Relaxed crystal structures

BaCdO2 (P4/mmm), relaxed in r2SCAN:
{"group": "P4/mmm", "cell": {"a": 4.415, "c": 3.61}, "sites": [["Cd", "1a", 0, 0, 0], ["Ba", "1d", 0.5, 0.5, 0.5], ["O", "2f", 0, 0.5, 0]]}

BaZnO2 (P4/mmm), relaxed in r2SCAN:
{"group": "P4/mmm", "cell": {"a": 4.107, "c": 3.739}, "sites": [["Zn", "1a", 0, 0, 0], ["Ba", "1d", 0.5, 0.5, 0.5], ["O", "2f", 0, 0.5, 0]]}

MgCdO2 (P4/mmm), relaxed in r2SCAN:
{"group": "P4/mmm", "cell": {"a": 3.197, "c": 4.524}, "sites": [["Mg", "1a", 0, 0, 0], ["Cd", "1d", 0.5, 0.5, 0.5], ["O", "1b", 0, 0, 0.5], ["O", "1c", 0.5, 0.5, 0]]}

CaCdS2 (P4/mmm), relaxed in r2SCAN:
{"group": "P4/mmm", "cell": {"a": 3.943, "c": 5.587}, "sites": [["Ca", "1a", 0, 0, 0], ["Cd", "1d", 0.5, 0.5, 0.5], ["S", "1b", 0, 0, 0.5], ["S", "1c", 0.5, 0.5, 0]]}
